Relaxed structures: I-42d CdSiAs2(110) on F-43m CdTe(110)

2 cells of CdSiAs2(110) on 3 of CdTe(110), with [1-10] along [1-1-2]; the film is strained by +3.5% and −4.2% in the plane and −0.4% along its normal. The learned potential PET-MAD placed the film on the substrate, for up to three pairs of terminations. DFT then relaxed up to 6 Å on each side of the interface, with the rest of the substrate held and the rest of the film rigid, and the same atoms of each slab alone.

The strained slab of I-42d CdSiAs2(110) alone (44 As, 22 Cd and 22 Si atoms), relaxed in r2SCAN+rVV10:
88
Lattice="4.6152 6.5269 0 -9.2304 6.5269 0 0 0 35.84" pbc="T T F"
As -6.287 5.428 7.004
As 0.635 5.428 7.005
As -2.008 1.949 7.556
As -4.315 8.476 7.555
Cd 0.371 3.033 7.953
Si -4.455 6.186 8.036
Si 2.468 6.186 8.036
Cd -1.936 9.56 7.953
As -2.847 5.209 9.423
As -5.154 11.736 9.422
Cd -7.249 6.015 9.46
Cd -0.327 6.015 9.461
Si -2.814 2.846 9.585
Si -5.122 9.373 9.585
As -7.335 8.608 9.829
As -0.412 8.608 9.829
As -1.593 2.154 11.513
As -3.901 8.681 11.513
Si 0.661 2.793 11.71
Cd -3.903 6.084 11.704
Cd 3.02 6.084 11.703
Si -1.647 9.32 11.71
As -6.348 5.144 11.824
As 0.575 5.144 11.824
As -7.503 8.403 13.597
As -0.58 8.403 13.597
Cd -2.762 2.788 13.764
Si -7.392 6.063 13.763
Si -0.47 6.063 13.763
Cd -5.069 9.315 13.764
As -2.71 5.386 13.933
As -5.018 11.913 13.933
As -6.17 5.389 15.673
As 0.752 5.389 15.673
Cd 0.701 2.79 15.845
Si -3.93 6.065 15.841
Si 2.992 6.065 15.841
Cd -1.606 9.317 15.845
As -1.731 1.877 16.012
As -4.038 8.404 16.012
As -2.887 5.139 17.753
As -5.195 11.666 17.753
Si -2.777 2.799 17.92
Cd -7.377 6.051 17.921
Cd -0.454 6.051 17.921
Si -5.085 9.326 17.92
As -7.325 8.65 18.09
As -0.402 8.65 18.09
As -1.555 2.126 19.83
As -3.863 8.653 19.83
Si 0.685 2.802 19.998
Cd -3.914 6.053 20.002
Cd 3.009 6.053 20.002
Si -1.623 9.328 19.998
As -6.346 5.14 20.168
As 0.577 5.14 20.168
As -7.503 8.403 21.91
As -0.58 8.403 21.91
Cd -2.762 2.788 22.078
Si -7.392 6.063 22.076
Si -0.47 6.063 22.076
Cd -5.069 9.315 22.078
As -2.71 5.386 22.247
As -5.018 11.913 22.247
As -6.176 5.377 24.008
As 0.747 5.377 24.008
Cd 0.674 2.764 24.138
Si -3.935 6.087 24.13
Si 2.988 6.087 24.13
Cd -1.634 9.291 24.138
As -1.776 1.898 24.328
As -4.083 8.425 24.328
As -2.835 5.158 25.995
As -5.143 11.685 25.995
Si -2.845 2.818 26.26
Si -5.152 9.345 26.26
Cd -7.289 5.965 26.368
Cd -0.366 5.965 26.368
As -7.398 8.608 26.425
As -0.475 8.609 26.425
Si 0.386 3.257 27.843
Si -1.921 9.784 27.843
Cd -4.229 6.282 27.861
Cd 2.693 6.282 27.861
As -1.726 2.355 28.289
As -4.033 8.882 28.289
As -6.392 5.251 28.83
As 0.531 5.251 28.83
